Relaxed structures: Pnma Sb2S3(100) on Fm-3m NaCl(100)

1 cell of Sb2S3(100) on 3 of NaCl(100), with [010] along [011]; the film is strained by +5.0% and +2.3% in the plane and −2.1% along its normal. The learned potential PET-MAD placed the film on the substrate, for up to three pairs of terminations. DFT then relaxed up to 6 Å on each side of the interface, with the rest of the substrate held and the rest of the film rigid, and the same atoms of each slab alone.

The interface (21 Cl, 21 Na, 24 S and 16 Sb atoms), relaxed in r2SCAN+rVV10:
82
Lattice="3.9255 0 0 0 11.7764 0 0 0 53.76" pbc="T T F"
Cl 1.966 1.96 6.518
Cl 1.966 5.886 6.518
Cl 1.966 9.811 6.518
Na 0.003 -0.001 6.624
Na 0.003 3.925 6.624
Na 0.003 7.85 6.624
Na 1.974 1.968 9.332
Na 1.974 5.893 9.332
Na 1.974 9.819 9.332
Cl 0.003 -0.001 9.363
Cl 0.003 3.925 9.363
Cl 0.003 7.85 9.363
Na 0 0 12.13
Cl 1.963 1.963 12.13
Na 0 3.925 12.13
Cl 1.963 5.888 12.13
Na 0 7.851 12.13
Cl 1.963 9.814 12.13
Cl 0 0 14.906
Na 1.963 1.963 14.906
Cl 0 3.925 14.906
Na 1.963 5.888 14.906
Cl 0 7.851 14.906
Na 1.963 9.814 14.906
Na 0 0 17.682
Cl 1.963 1.963 17.682
Na 0 3.925 17.682
Cl 1.963 5.888 17.682
Na 0 7.851 17.682
Cl 1.963 9.814 17.682
Na 1.965 1.949 20.448
Cl 0.002 3.942 20.433
Na 1.965 5.889 20.465
Cl 0.002 7.857 20.471
Na 1.964 9.826 20.514
Cl 0.002 11.754 20.465
Cl 1.965 1.944 23.162
Na 0.002 3.849 23.161
Na 0.003 7.893 23.198
Na 0.003 0.025 23.267
Cl 1.965 5.907 23.288
Cl 1.966 9.809 23.392
S 3.914 3.873 26.042
Sb 1.954 5.587 26.644
S 1.952 0.949 26.759
S 3.914 7.452 27.624
Sb 3.916 2.096 27.875
Sb 1.948 9.834 28.527
S 1.951 4.748 28.939
S 3.911 11.148 29.52
Sb 0.001 6.513 29.892
S 1.951 8.323 30.499
S 3.906 2.364 31.542
Sb 1.947 0.611 32.168
S 1.943 5.217 32.44
S 3.909 10.6 33.194
Sb 3.906 3.955 33.472
Sb 1.947 8.176 34.149
S 1.943 1.548 34.433
S 3.912 6.928 35.189
Sb 3.909 11.534 35.464
S 1.942 9.777 36.074
S 3.905 3.904 37.135
Sb 1.937 5.653 37.769
S 1.944 1.043 38.031
S 3.905 7.444 38.794
Sb 3.906 2.307 39.062
Sb 1.942 9.862 39.754
S 1.945 4.717 40.036
S 3.903 11.112 40.788
Sb 3.903 6.506 41.057
S 1.944 8.267 41.678
S 3.909 2.45 42.721
Sb 1.945 0.667 43.351
S 1.949 5.284 43.709
S 3.915 10.696 44.336
Sb 3.912 3.968 44.688
Sb 1.947 8.061 45.418
S 1.95 1.62 45.605
S 3.909 6.929 46.533
Sb 3.912 11.525 46.616
S 1.949 9.832 47.245

The strained slab of Pnma Sb2S3(100) alone (24 S and 16 Sb atoms), relaxed in r2SCAN+rVV10:
40
Lattice="3.9255 0 0 0 11.7764 0 0 0 34.56" pbc="T T F"
S 3.906 3.862 6.648
Sb 1.944 5.564 7.282
S 1.942 0.965 7.386
S 3.906 7.418 8.287
Sb 3.905 2.121 8.491
Sb 1.942 9.822 9.209
S 1.943 4.734 9.565
S 3.904 11.125 10.198
Sb 3.906 6.491 10.551
S 1.941 8.29 11.166
S 3.902 2.327 12.209
Sb 1.943 0.573 12.834
S 1.939 5.179 13.106
S 3.905 10.562 13.861
Sb 3.901 3.918 14.138
Sb 1.942 8.138 14.816
S 1.939 1.51 15.099
S 3.907 6.891 15.855
Sb 3.904 11.496 16.131
S 1.937 9.739 16.74
S 3.901 3.866 17.801
Sb 1.933 5.616 18.436
S 1.939 1.005 18.697
S 3.9 7.406 19.46
Sb 3.902 2.269 19.728
Sb 1.937 9.824 20.421
S 1.94 4.68 20.702
S 3.898 11.075 21.455
Sb 3.898 6.469 21.723
S 1.94 8.229 22.345
S 3.904 2.412 23.387
Sb 1.94 0.629 24.017
S 1.944 5.246 24.375
S 3.91 10.659 25.002
Sb 3.907 3.93 25.354
Sb 1.942 8.023 26.084
S 1.945 1.583 26.271
S 3.905 6.892 27.199
Sb 3.908 11.487 27.282
S 1.944 9.794 27.911
